Relaxed structures from a DFT study of interstitial O in a stack of monoclinic HfO2(001) between TiN(111) electrodes

They can include metastable forms and reference structures, such as a clean host or a free molecule. Learned potentials proposed many of the starting structures, and made any amorphous part.

A periodic cell (Hf72N60O145Ti80, net moment 0.4 μB), relaxed in r2SCAN:
357
Lattice="15.3412 0 0 0 10.3626 0 -0.6477 1.15 25.4566" pbc="T T T"
Ti 14.132 2.771 -0.001
Ti 4.883 7.954 0.014
Ti 9.436 0.079 0.133
Ti 0.31 0.21 0.077
Ti 6.473 0.162 0.069
Ti 1.767 2.715 0.11
Ti 4.902 2.697 0.055
Ti 7.981 2.786 0.086
Ti 9.443 5.327 0.109
Ti 0.267 5.396 0.1
Ti 1.765 7.929 0.114
Ti 7.931 7.948 0.059
N 1.878 0.991 1.134
N 4.881 1 1.142
N 11.06 1.012 1.13
N 14.104 1.043 1.134
N 3.367 3.593 1.131
N 6.427 3.628 1.129
N 12.578 3.641 1.122
N 1.859 6.176 1.117
N 4.876 6.188 1.117
N 11.054 6.194 1.1
N 14.066 6.233 1.14
N 0.259 8.802 1.148
N 12.557 8.82 1.105
N 7.962 1.029 1.218
N 0.286 3.613 1.158
N 9.523 3.593 1.167
N 7.958 6.204 1.169
N 9.505 8.742 1.179
N 3.351 8.765 1.154
N 6.437 8.77 1.165
Ti 3.362 1.833 2.327
Ti 12.587 1.871 2.289
Ti 1.848 4.482 2.337
Ti 4.894 4.459 2.287
Ti 11.065 4.478 2.31
Ti 14.084 4.475 2.313
Ti 3.358 7.023 2.316
Ti 6.439 7.036 2.348
Ti 12.567 7.047 2.276
Ti 9.501 7.078 2.342
Ti 1.841 9.649 2.336
Ti 4.896 9.642 2.321
Ti 11.051 9.655 2.337
Ti 14.084 9.651 2.307
Ti 0.302 1.873 2.376
Ti 6.447 1.894 2.368
Ti 9.488 1.904 2.37
Ti 7.95 4.476 2.36
Ti 0.279 7.074 2.366
Ti 7.969 9.633 2.387
N 12.564 0.165 3.562
N 1.831 2.726 3.587
N 4.895 2.739 3.566
N 7.978 2.753 3.603
N 11.046 2.755 3.577
N 14.091 2.753 3.562
N 0.295 5.328 3.587
N 3.36 5.326 3.573
N 6.428 5.331 3.575
N 9.515 5.332 3.594
N 12.566 5.353 3.56
N 1.824 7.896 3.595
N 4.897 7.907 3.568
N 7.976 7.915 3.6
N 11.047 7.93 3.583
N 14.09 7.933 3.568
N 0.293 10.495 3.584
N 3.358 10.491 3.576
N 6.436 10.509 3.578
N 9.52 10.513 3.601
Ti 1.818 1.012 4.827
Ti 4.898 0.99 4.796
Ti 7.968 1.028 4.82
Ti 11.047 1.045 4.849
Ti 14.107 1.034 4.8
Ti 0.302 3.596 4.816
Ti 3.366 3.58 4.782
Ti 6.447 3.6 4.806
Ti 12.553 3.603 4.821
Ti 4.884 6.166 4.807
Ti 7.972 6.22 4.818
Ti 11.029 6.225 4.843
Ti 14.106 6.202 4.797
Ti 0.325 8.787 4.825
Ti 3.35 8.752 4.814
Ti 6.426 8.779 4.816
Ti 12.574 8.792 4.824
Ti 9.498 3.61 4.857
Ti 1.809 6.177 4.868
Ti 9.508 8.796 4.865
N 0.306 1.838 6.018
N 3.382 1.848 5.998
N 6.438 1.86 5.995
N 9.523 1.884 6.016
N 12.53 1.929 6.041
N 1.843 4.419 6.021
N 4.893 4.479 5.98
N 7.959 4.47 6.034
N 11.044 4.487 6.025
N 14.105 4.464 6.008
N 0.293 7.028 6.033
N 3.366 7.025 6.01
N 6.43 7.04 6.001
N 9.521 7.065 6.017
N 12.538 7.098 6.037
N 7.956 9.645 6.039
N 14.111 9.637 6.004
N 4.906 9.652 5.964
N 11.044 9.664 6.035
N 1.83 9.584 6.058
Ti 1.86 2.701 7.101
Ti 14.11 2.697 7.072
Ti 4.958 2.776 7.06
Ti 6.448 5.296 7.106
Ti 9.497 5.368 7.125
Ti 12.644 5.366 7.087
Ti 4.934 7.938 7.06
Ti 14.13 7.876 7.121
Ti 0.222 10.432 7.11
Ti 3.406 10.437 7.064
Ti 6.438 10.479 7.101
Ti 12.628 10.543 7.07
Ti 9.492 10.558 7.129
Ti 7.964 2.696 7.177
Ti 0.293 5.275 7.153
Ti 3.389 5.289 7.168
Ti 7.966 7.874 7.172
Ti 11.029 2.839 7.282
Ti 1.833 7.777 7.282
Ti 11.032 8.004 7.267
O 14.066 1.068 8.401
O 3.396 3.432 8.354
O 6.335 3.583 8.415
O 3.453 8.742 8.426
O 6.348 8.762 8.407
O 7.933 0.889 8.543
O 7.932 6.075 8.54
O 13.909 6.206 8.461
O 0.401 8.849 8.51
O 0.526 3.389 8.579
O 2.436 0.904 8.692
O 11.2 2.882 9.308
O 11.201 8.038 9.294
Hf 4.044 1.766 9.63
Hf 4.108 6.955 9.613
Hf 9.513 1.896 9.691
Hf 2.131 4.621 9.733
Hf 9.494 7.081 9.685
Hf 15.062 7.231 9.813
Hf 14.952 2.096 9.947
Hf 12.218 4.508 9.89
Hf 2.012 9.478 9.897
Hf 12.222 9.638 9.891
Hf 7.232 4.562 9.959
Hf 7.216 9.748 9.962
O 5.479 0.487 10.291
O 5.531 5.677 10.32
O 10.583 5.547 10.396
O 10.595 10.713 10.397
O 0.468 5.493 10.452
O 0.505 10.761 10.479
O 13.769 8.561 10.823
O 3.493 3.283 10.942
O 8.695 3.359 10.935
O 13.712 3.387 10.883
O 8.688 8.542 10.928
O 3.498 8.453 11.043
O 3.089 0.649 11.207
O 8.246 0.791 11.234
O 13.424 0.831 11.198
O 3.111 5.853 11.225
O 8.246 5.977 11.241
O 13.418 5.972 11.227
O 0.92 3.162 11.432
O 0.949 8.424 11.456
O 6.262 3.543 11.575
O 6.268 8.754 11.602
O 11.428 3.667 11.868
O 11.451 8.838 11.862
Hf 4.687 4.78 12.127
Hf 4.666 9.966 12.149
Hf 14.85 9.958 12.145
Hf 9.797 4.818 12.22
Hf 14.87 4.772 12.157
Hf 9.802 9.99 12.212
Hf 2.369 2.185 12.548
Hf 7.525 2.244 12.57
Hf 12.626 2.233 12.577
Hf 2.416 7.359 12.589
Hf 7.516 7.427 12.575
Hf 12.656 7.393 12.559
O 5.913 1.015 12.935
O 10.984 1.088 12.949
O 0.833 0.874 13.024
O 0.834 6.085 12.999
O 5.914 6.188 12.95
O 10.994 6.271 12.952
O 3.969 3.315 13.509
O 14.218 3.274 13.523
O 14.229 8.456 13.514
O 9.097 3.313 13.57
O 3.995 8.498 13.559
O 9.1 8.493 13.568
O 13.761 0.627 13.815
O 3.543 0.675 13.794
O 8.641 0.673 13.821
O 13.777 5.812 13.831
O 3.546 5.864 13.804
O 8.647 5.859 13.83
O 1.57 3.018 14.288
O 6.703 3.019 14.342
O 1.585 8.195 14.31
O 6.714 8.184 14.362
O 11.915 2.878 14.504
O 11.926 8.053 14.497
Hf -0.033 1.74 14.773
Hf 5.092 1.776 14.761
Hf 10.209 1.768 14.806
Hf -0.03 6.934 14.778
Hf 5.096 6.958 14.783
Hf 10.22 6.952 14.806
Hf 2.857 4.367 15.176
Hf 7.984 4.376 15.209
Hf 13.106 4.353 15.227
Hf 13.101 9.53 15.223
Hf 2.863 9.555 15.194
Hf 7.985 9.556 15.211
O 11.402 5.46 15.529
O 11.398 10.635 15.518
O 1.238 5.573 15.582
O 6.344 5.57 15.58
O 6.338 10.745 15.566
O 1.237 10.75 15.591
O 4.425 3.261 16.134
O 14.677 3.247 16.16
O 9.552 3.263 16.181
O 4.431 8.439 16.16
O 9.558 8.442 16.188
O 14.679 8.43 16.17
O 3.978 5.901 16.43
O 9.083 5.913 16.438
O 14.208 5.913 16.443
O 3.977 11.086 16.411
O 9.08 11.092 16.418
O 14.208 11.088 16.432
O 2.077 3.621 16.993
O 7.171 3.599 16.999
O 2.083 8.803 17.019
O 7.188 8.789 17.021
O 12.379 3.716 17.137
O 12.377 8.894 17.134
Hf 0.438 4.815 17.41
Hf 5.54 4.799 17.402
Hf 10.659 4.807 17.414
Hf 0.433 9.989 17.416
Hf 5.535 9.976 17.396
Hf 10.65 9.974 17.403
Hf 3.305 2.21 17.808
Hf 8.429 2.214 17.821
Hf 13.571 2.212 17.838
Hf 3.308 7.387 17.83
Hf 8.438 7.394 17.843
Hf 13.562 7.397 17.858
O 11.838 1.125 18.095
O 11.832 6.325 18.114
O 6.801 0.987 18.222
O 1.654 1.05 18.175
O 1.664 6.217 18.198
O 6.8 6.177 18.231
O -0.212 3.335 18.781
O 4.871 3.319 18.763
O 9.99 3.31 18.78
O -0.213 8.514 18.813
O 4.877 8.499 18.777
O 9.994 8.504 18.809
O 9.53 5.844 19.043
O 4.424 11.041 19.023
O 9.508 11.013 19.008
O 4.432 5.863 19.066
O 14.659 5.86 19.06
O 14.654 11.028 19.059
O 2.526 2.948 19.64
O 7.608 2.982 19.609
O 2.525 8.115 19.667
O 7.625 8.147 19.659
O 12.86 2.814 19.76
O 12.839 8.021 19.787
Hf 11.133 1.719 19.988
Hf 5.997 1.762 20.017
Hf 6.015 6.933 20.046
Hf 11.117 6.927 20.03
Hf 0.871 1.781 20.054
Hf 0.863 6.964 20.075
Hf 3.714 4.381 20.43
Hf 8.892 4.352 20.44
Hf 14.007 4.374 20.445
Hf 3.721 9.567 20.414
Hf 8.858 9.587 20.453
Hf 14.013 9.556 20.483
O 12.296 5.451 20.667
O 12.297 10.601 20.696
O 2.091 5.559 20.819
O 2.095 10.731 20.782
O 7.282 5.589 20.953
O 7.233 10.772 20.97
O 10.542 3.29 21.318
O 0.199 3.229 21.419
O 5.289 3.237 21.374
O 5.31 8.429 21.377
O 10.438 8.456 21.41
O 0.19 8.399 21.485
O 4.856 11.066 21.625
O 9.94 11.065 21.554
O 4.906 5.842 21.71
O -0.277 5.859 21.71
O 9.943 5.879 21.663
O -0.274 11.045 21.691
O 8.097 3.467 22.173
O 2.924 3.659 22.238
O 7.981 8.718 22.3
O 2.984 8.877 22.268
O 13.264 3.84 22.37
O 13.271 9.061 22.491
Hf 6.429 4.603 22.623
Hf 1.267 4.757 22.721
Hf 11.524 4.78 22.679
Hf 6.299 9.875 22.667
Hf 11.45 9.925 22.694
Hf 1.314 9.951 22.739
Hf 14.056 2.049 22.861
Hf 4.037 2.154 22.941
Hf 9.676 2.3 22.936
Hf 4.105 7.328 22.929
Hf 14.097 7.267 22.919
Hf 9.373 7.452 22.937
O 12.133 1.46 23.102
O 12.203 6.604 23.173
O 2.278 1.251 23.334
O 2.482 6.274 23.322
O 5.686 3.119 24.064
O 7.386 5.638 24.142
O 5.733 8.301 24.089
O -0.097 3.074 24.189
O 4.567 10.79 24.213
O 7.282 10.789 24.23
O 10.146 10.933 24.235
O 8.743 2.959 24.547
Ti 11.956 1.301 25.249
Ti 2.671 6.41 25.333
Ti 11.95 6.496 25.268
Ti 2.704 1.193 25.355
Ti 10.41 3.895 25.419
Ti 5.807 6.518 25.446
Ti 10.367 9.101 25.411
Ti 13.46 9.127 25.412

A periodic cell (Hf72N60O145Ti80, net moment 0.4 μB), relaxed in r2SCAN:
357
Lattice="15.3412 0 0 0 10.3626 0 -0.6477 1.15 25.4566" pbc="T T T"
Ti 14.09 2.774 0.001
Ti 4.835 7.969 0.011
Ti 9.393 0.089 0.138
Ti 0.265 0.218 0.082
Ti 6.434 0.169 0.08
Ti 1.723 2.721 0.108
Ti 4.857 2.705 0.052
Ti 7.942 2.781 0.093
Ti 9.401 5.334 0.113
Ti 0.225 5.404 0.103
Ti 1.723 7.94 0.117
Ti 7.885 7.949 0.068
N 1.833 1.003 1.139
N 4.836 1.009 1.147
N 11.015 1.018 1.135
N 14.059 1.051 1.138
N 3.322 3.601 1.133
N 6.382 3.631 1.134
N 12.532 3.649 1.128
N 1.817 6.184 1.113
N 4.834 6.194 1.12
N 11.007 6.2 1.109
N 14.02 6.238 1.138
N 0.212 8.807 1.147
N 12.514 8.826 1.109
N 7.921 1.035 1.225
N 0.239 3.619 1.156
N 9.477 3.597 1.171
N 7.913 6.207 1.174
N 9.459 8.748 1.184
N 3.306 8.777 1.155
N 6.389 8.776 1.169
Ti 3.317 1.847 2.329
Ti 12.539 1.879 2.293
Ti 1.804 4.486 2.328
Ti 4.843 4.463 2.296
Ti 11.011 4.482 2.322
Ti 14.034 4.481 2.314
Ti 3.31 7.029 2.307
Ti 9.452 7.083 2.35
Ti 12.522 7.053 2.274
Ti 4.845 9.649 2.33
Ti 1.796 9.658 2.334
Ti 11.004 9.663 2.345
Ti 14.036 9.661 2.307
Ti 0.255 1.885 2.388
Ti 6.401 1.892 2.369
Ti 9.439 1.908 2.377
Ti 7.903 4.483 2.369
Ti 6.392 7.042 2.352
Ti 0.234 7.077 2.366
Ti 7.923 9.645 2.39
N 12.515 0.174 3.567
N 1.781 2.733 3.594
N 4.842 2.743 3.577
N 7.927 2.756 3.616
N 11 2.757 3.59
N 14.044 2.758 3.57
N 0.242 5.332 3.583
N 3.309 5.328 3.571
N 6.373 5.328 3.576
N 9.467 5.336 3.598
N 12.517 5.358 3.564
N 1.777 7.911 3.59
N 4.839 7.915 3.569
N 7.919 7.917 3.605
N 10.994 7.934 3.586
N 14.036 7.94 3.564
N 0.241 10.509 3.584
N 3.307 10.509 3.582
N 6.38 10.519 3.592
N 9.47 10.521 3.612
Ti 1.765 0.996 4.846
Ti 4.839 0.998 4.818
Ti 7.92 1.036 4.836
Ti 14.052 1.032 4.81
Ti 0.251 3.628 4.809
Ti 3.292 3.587 4.801
Ti 6.39 3.601 4.818
Ti 12.514 3.609 4.827
Ti 1.769 6.176 4.836
Ti 4.843 6.182 4.812
Ti 7.909 6.198 4.819
Ti 10.987 6.228 4.842
Ti 14.054 6.222 4.811
Ti 0.248 8.807 4.803
Ti 3.295 8.769 4.813
Ti 6.365 8.784 4.805
Ti 12.513 8.789 4.827
Ti 10.986 1.048 4.86
Ti 9.446 3.627 4.877
Ti 9.442 8.795 4.868
N 0.248 1.848 6.023
N 3.317 1.855 6.021
N 6.383 1.859 6.008
N 9.465 1.879 6.044
N 12.482 1.93 6.046
N 1.792 4.433 6.024
N 4.83 4.49 5.99
N 7.897 4.466 6.043
N 10.997 4.493 6.039
N 14.063 4.473 6.005
N 0.246 7.029 6.023
N 3.309 7.031 6.014
N 6.357 7.041 5.993
N 9.475 7.079 6.044
N 12.491 7.106 6.044
N 1.787 9.612 6.028
N 14.067 9.65 6.001
N 4.821 9.67 5.986
N 7.886 9.656 6.03
N 10.998 9.666 6.031
Ti 1.776 2.707 7.141
Ti 14.071 2.708 7.095
Ti 4.887 2.778 7.062
Ti 6.391 5.3 7.119
Ti 9.437 5.373 7.124
Ti 12.602 5.364 7.081
Ti 1.769 7.882 7.139
Ti 7.85 7.88 7.128
Ti 14.068 7.892 7.101
Ti 4.849 7.954 7.053
Ti 6.368 10.475 7.117
Ti 12.609 10.544 7.076
Ti 7.894 2.715 7.19
Ti 0.248 5.244 7.156
Ti 3.33 5.296 7.175
Ti 0.242 10.43 7.159
Ti 3.332 10.481 7.175
Ti 9.449 10.49 7.163
Ti 10.983 2.828 7.266
Ti 11.026 8.022 7.272
O 13.948 1.06 8.438
O 3.347 3.422 8.385
O 13.957 6.238 8.436
O 3.344 8.609 8.384
O 6.272 8.711 8.448
O 7.9 0.918 8.527
O 6.26 3.533 8.459
O 8.993 8.833 8.502
O 0.426 3.53 8.554
O 7.953 6.097 8.556
O 0.425 8.71 8.556
O 11.205 2.861 9.297
O 11.315 7.979 9.309
Hf 4.267 1.76 9.637
Hf 4.24 6.941 9.634
Hf 9.521 1.859 9.681
Hf 9.554 7.063 9.685
Hf 2.176 4.509 9.807
Hf 2.174 9.697 9.808
Hf 15.019 2.06 9.863
Hf 7.298 4.519 9.936
Hf 12.248 4.457 9.886
Hf 15.017 7.239 9.867
Hf 12.257 9.631 9.884
Hf 7.335 9.673 9.919
O 5.642 0.477 10.299
O 5.611 5.67 10.313
O 10.676 5.573 10.432
O 10.633 10.694 10.391
O 0.583 5.571 10.46
O 0.582 10.756 10.462
O 13.79 3.394 10.833
O 13.798 8.574 10.847
O 8.752 3.33 10.937
O 3.559 3.304 10.967
O 3.552 8.486 10.966
O 8.742 8.482 11.033
O 3.189 0.705 11.175
O 8.298 0.752 11.227
O 13.508 0.823 11.202
O 3.173 5.886 11.184
O 8.312 5.94 11.233
O 13.516 6.004 11.207
O 1.005 3.194 11.39
O 1.005 8.379 11.394
O 6.325 3.544 11.588
O 6.322 8.712 11.571
O 11.491 3.646 11.853
O 11.498 8.833 11.872
Hf 4.742 4.773 12.13
Hf 14.935 4.768 12.136
Hf 4.756 9.942 12.117
Hf 14.93 9.949 12.137
Hf 9.854 4.806 12.221
Hf 9.85 9.974 12.227
Hf 2.45 2.196 12.542
Hf 2.444 7.382 12.545
Hf 7.579 2.224 12.565
Hf 12.693 2.215 12.563
Hf 7.589 7.407 12.584
Hf 12.695 7.391 12.571
O 5.968 0.997 12.937
O 11.045 1.079 12.947
O 5.969 6.178 12.943
O 0.898 0.888 12.998
O 0.895 6.071 13.001
O 11.053 6.25 12.973
O 4.036 3.311 13.516
O 14.279 3.269 13.496
O 4.037 8.493 13.515
O 14.28 8.451 13.505
O 9.149 3.305 13.567
O 9.162 8.488 13.609
O 3.593 0.673 13.778
O 8.694 0.667 13.819
O 13.832 5.801 13.818
O 3.594 5.856 13.785
O 8.699 5.852 13.829
O 13.83 10.983 13.813
O 1.624 3.026 14.272
O 6.758 3 14.34
O 1.624 8.205 14.279
O 6.755 8.189 14.346
O 11.973 2.872 14.492
O 11.98 8.045 14.505
Hf 0.023 1.744 14.762
Hf 5.139 1.767 14.759
Hf 10.263 1.765 14.8
Hf 0.02 6.928 14.769
Hf 10.267 6.947 14.819
Hf 5.14 6.952 14.763
Hf 2.905 4.372 15.172
Hf 8.026 4.367 15.205
Hf 13.151 4.35 15.22
Hf 8.032 9.549 15.217
Hf 13.153 9.531 15.222
Hf 2.906 9.555 15.173
O 11.451 5.453 15.536
O 11.447 10.632 15.52
O 1.286 5.578 15.584
O 6.383 5.563 15.57
O 1.282 10.749 15.58
O 6.382 10.738 15.566
O 14.72 3.244 16.147
O 4.465 3.256 16.131
O 4.465 8.436 16.135
O 9.595 3.256 16.177
O 9.602 8.433 16.205
O 14.723 8.426 16.163
O 4.018 5.899 16.421
O 9.125 5.905 16.436
O 14.249 5.91 16.438
O 4.015 11.081 16.405
O 9.125 11.085 16.415
O 14.253 11.087 16.431
O 2.115 3.617 16.986
O 7.21 3.595 16.993
O 2.12 8.797 17
O 7.222 8.777 17.015
O 12.42 3.707 17.132
O 12.421 8.891 17.133
Hf 0.475 4.81 17.408
Hf 5.575 4.792 17.396
Hf 10.698 4.798 17.415
Hf 0.472 9.983 17.412
Hf 5.57 9.968 17.39
Hf 10.691 9.969 17.405
Hf 3.337 2.205 17.804
Hf 8.462 2.205 17.816
Hf 13.605 2.205 17.837
Hf 3.337 7.382 17.82
Hf 8.473 7.385 17.845
Hf 13.598 7.391 17.856
O 11.875 1.118 18.103
O 11.868 6.318 18.118
O 1.685 1.045 18.172
O 6.83 0.98 18.216
O 1.693 6.215 18.196
O 6.832 6.169 18.227
O -0.183 3.331 18.777
O 4.9 3.314 18.758
O 10.019 3.304 18.779
O -0.183 8.511 18.809
O 4.901 8.493 18.764
O 10.026 8.5 18.814
O 9.561 5.838 19.041
O 4.454 11.036 19.025
O 9.541 11.008 19.004
O 4.46 5.857 19.061
O 14.688 5.855 19.06
O 14.684 11.023 19.061
O 2.551 2.943 19.636
O 7.634 2.973 19.602
O 2.549 8.113 19.66
O 7.651 8.14 19.653
O 12.884 2.816 19.759
O 12.866 8.022 19.787
Hf 11.157 1.72 19.993
Hf 6.024 1.754 20.016
Hf 6.04 6.926 20.04
Hf 11.145 6.924 20.033
Hf 0.894 1.78 20.056
Hf 0.884 6.964 20.076
Hf 8.912 4.348 20.437
Hf 3.735 4.378 20.426
Hf 14.03 4.372 20.448
Hf 3.741 9.563 20.412
Hf 8.891 9.579 20.445
Hf 14.034 9.557 20.486
O 12.322 5.453 20.677
O 12.325 10.611 20.713
O 2.11 5.556 20.813
O 2.117 10.729 20.78
O 7.294 5.579 20.949
O 7.257 10.756 20.957
O 10.554 3.289 21.322
O 0.215 3.227 21.42
O 5.3 3.222 21.369
O 5.325 8.413 21.369
O 10.469 8.457 21.41
O 0.2 8.397 21.486
O 4.883 11.051 21.639
O 9.953 11.064 21.551
O 4.92 5.831 21.712
O -0.262 5.859 21.713
O 9.956 5.875 21.655
O -0.259 11.044 21.694
O 8.103 3.459 22.163
O 2.943 3.663 22.236
O 8.01 8.702 22.289
O 3 8.879 22.267
O 13.273 3.838 22.374
O 13.281 9.067 22.51
Hf 6.438 4.586 22.615
Hf 6.335 9.847 22.646
Hf 1.281 4.752 22.717
Hf 11.53 4.774 22.683
Hf 1.323 9.944 22.741
Hf 11.457 9.931 22.703
Hf 14.041 2.035 22.86
Hf 4.033 2.137 22.939
Hf 9.682 2.298 22.947
Hf 4.108 7.319 22.927
Hf 14.077 7.256 22.916
Hf 9.417 7.449 22.943
O 12.102 1.48 23.106
O 12.162 6.624 23.167
O 2.254 1.264 23.323
O 2.474 6.281 23.315
O 5.658 3.122 24.067
O 5.712 8.311 24.086
O -0.139 3.063 24.198
O 7.34 5.624 24.156
O 4.501 10.809 24.249
O 7.239 10.786 24.233
O 10.111 10.933 24.238
O 8.71 2.963 24.541
Ti 2.666 1.201 25.35
Ti 11.915 1.305 25.255
Ti 2.637 6.418 25.33
Ti 11.907 6.5 25.273
Ti 10.373 3.9 25.423
Ti 10.33 9.109 25.413
Ti 13.417 9.134 25.409
Ti 5.763 6.521 25.454
